Relaxed crystal structures

MoNi2Cu (Fm-3m), relaxed in r2SCAN:
{"group": "Fm-3m", "cell": {"a": 5.765}, "sites": [["Mo", "4a", 0, 0, 0], ["Ni", "8c", 0.25, 0.25, 0.25], ["Cu", "4b", 0.5, 0.5, 0.5]]}

MoNi2Cu (Pmmn), relaxed in r2SCAN:
{"group": "Pmmn", "origin": 2, "cell": {"a": 5.17, "b": 4.23, "c": 4.339}, "sites": [["Mo", "2a", 0.25, 0.25, 0.6703], ["Cu", "2b", 0.25, 0.75, 0.3171], ["Ni", "4f", -0.0024, 0.25, 0.1724]]}

MoNi2Cu (I4/mmm), relaxed in r2SCAN:
{"group": "I4/mmm", "cell": {"a": 3.727, "c": 6.882}, "sites": [["Mo", "2a", 0, 0, 0], ["Cu", "2b", 0, 0, 0.5], ["Ni", "4d", 0, 0.5, 0.25]]}

MoNi2Cu (Pmmm), relaxed in r2SCAN:
{"group": "Pmmm", "cell": {"a": 2.586, "b": 3.606, "c": 15.332}, "sites": [["Mo", "1a", 0, 0, 0], ["Ni", "2t", 0.5, 0.5, 0.0854], ["Ni", "2q", 0, 0, 0.1652], ["Mo", "2t", 0.5, 0.5, 0.2495], ["Ni", "2q", 0, 0, 0.3358], ["Cu", "2t", 0.5, 0.5, 0.419], ["Cu", "1c", 0, 0, 0.5]]}

MoNi2Cu (Pmmn), relaxed in r2SCAN:
{"group": "Pmmn", "origin": 2, "cell": {"a": 2.586, "b": 3.622, "c": 101.639}, "sites": [["Ni", "2a", 0.25, 0.25, 0.0061], ["Mo", "2a", 0.25, 0.25, -0.0188], ["Ni", "2a", 0.25, 0.25, 0.0316], ["Ni", "2a", 0.25, 0.25, -0.0437], ["Mo", "2a", 0.25, 0.25, 0.0565], ["Ni", "2a", 0.25, 0.25, -0.0693], ["Ni", "2a", 0.25, 0.25, 0.0814], ["Mo", "2a", 0.25, 0.25, -0.0942], ["Ni", "2a", 0.25, 0.25, 0.107], ["Ni", "2a", 0.25, 0.25, -0.1191], ["Mo", "2a", 0.25, 0.25, 0.1319], ["Ni", "2a", 0.25, 0.25, -0.1447], ["Ni", "2a", 0.25, 0.25, 0.1568], ["Mo", "2a", 0.25, 0.25, -0.1696], ["Ni", "2a", 0.25, 0.25, 0.1824], ["Ni", "2a", 0.25, 0.25, -0.1945], ["Mo", "2a", 0.25, 0.25, 0.2073], ["Ni", "2a", 0.25, 0.25, -0.22], ["Ni", "2a", 0.25, 0.25, 0.2322], ["Mo", "2a", 0.25, 0.25, -0.2449], ["Ni", "2a", 0.25, 0.25, 0.2577], ["Ni", "2a", 0.25, 0.25, -0.2698], ["Mo", "2a", 0.25, 0.25, 0.2826], ["Ni", "2a", 0.25, 0.25, -0.2954], ["Ni", "2a", 0.25, 0.25, 0.3075], ["Mo", "2a", 0.25, 0.25, -0.3203], ["Ni", "2a", 0.25, 0.25, 0.3332], ["Ni", "2a", 0.25, 0.25, -0.3452], ["Mo", "2a", 0.25, 0.25, 0.3579], ["Ni", "2a", 0.25, 0.25, -0.3707], ["Cu", "2a", 0.25, 0.25, 0.3835], ["Cu", "2a", 0.25, 0.25, -0.3955], ["Cu", "2a", 0.25, 0.25, 0.408], ["Cu", "2a", 0.25, 0.25, -0.4201], ["Cu", "2a", 0.25, 0.25, 0.4325], ["Cu", "2a", 0.25, 0.25, -0.4447], ["Cu", "2a", 0.25, 0.25, 0.4571], ["Cu", "2a", 0.25, 0.25, -0.4693], ["Cu", "2a", 0.25, 0.25, 0.4816], ["Cu", "2a", 0.25, 0.25, -0.4938]]}

MoNi2Cu (Pmma), relaxed in r2SCAN:
{"group": "Pmma", "cell": {"a": 4.165, "b": 15.394, "c": 4.456}, "sites": [["Mo", "2e", 0.25, 0, 0.191], ["Ni", "4k", 0.25, 0.0871, 0.6698], ["Ni", "4k", 0.25, 0.1639, 0.1699], ["Mo", "4k", 0.25, 0.2508, 0.6928], ["Ni", "4k", 0.25, 0.3382, 0.1692], ["Cu", "4k", 0.25, 0.4194, 0.6666], ["Cu", "2f", 0.25, 0.5, 0.1643]]}

MoNi2Cu (C2/m), relaxed in r2SCAN:
{"group": "C2/m", "cell": {"a": 4.467, "b": 7.632, "c": 16.789, "beta": 90.96}, "sites": [["Mo", "4i", 0.1879, 0, 0.0617], ["Ni", "8j", 0.1679, 0.3281, 0.0628], ["Mo", "4i", 0.8078, 0, 0.1891], ["Ni", "8j", 0.8289, 0.3279, 0.188], ["Mo", "4i", 0.1689, 0, 0.3087], ["Ni", "8j", 0.1611, 0.3293, 0.3142], ["Cu", "4i", 0.8276, 0, 0.4381], ["Cu", "8j", 0.836, 0.3305, 0.4386]]}

MoNi2Cu (P4/mmm), relaxed in r2SCAN:
{"group": "P4/mmm", "cell": {"a": 2.608, "c": 7.009}, "sites": [["Mo", "1a", 0, 0, 0], ["Ni", "2h", 0.5, 0.5, 0.2627], ["Cu", "1b", 0, 0, 0.5]]}

MoNi2Cu (Pmmm), relaxed in r2SCAN:
{"group": "Pmmm", "cell": {"a": 2.568, "b": 3.695, "c": 15.145}, "sites": [["Mo", "1a", 0, 0, 0], ["Ni", "2t", 0.5, 0.5, 0.0862], ["Mo", "2q", 0, 0, 0.1759], ["Ni", "2t", 0.5, 0.5, 0.2576], ["Ni", "2q", 0, 0, 0.3373], ["Cu", "2t", 0.5, 0.5, 0.4183], ["Cu", "1c", 0, 0, 0.5]]}

MoNi2Cu (Pmmn), relaxed in r2SCAN:
{"group": "Pmmn", "origin": 2, "cell": {"a": 2.587, "b": 3.614, "c": 40.757}, "sites": [["Mo", "2a", 0.25, 0.25, 0.047], ["Mo", "2a", 0.25, 0.25, 0.2351], ["Mo", "2a", 0.25, 0.25, 0.671], ["Mo", "2a", 0.25, 0.25, 0.8589], ["Ni", "2a", 0.25, 0.25, 0.1092], ["Ni", "2a", 0.25, 0.25, 0.173], ["Ni", "2a", 0.25, 0.25, 0.2971], ["Ni", "2a", 0.25, 0.25, 0.361], ["Ni", "2a", 0.25, 0.25, 0.7328], ["Ni", "2a", 0.25, 0.25, 0.7968], ["Ni", "2a", 0.25, 0.25, 0.9211], ["Ni", "2a", 0.25, 0.25, 0.9849], ["Cu", "2a", 0.25, 0.25, 0.4228], ["Cu", "2a", 0.25, 0.25, 0.4843], ["Cu", "2a", 0.25, 0.25, 0.5457], ["Cu", "2a", 0.25, 0.25, 0.6071]]}
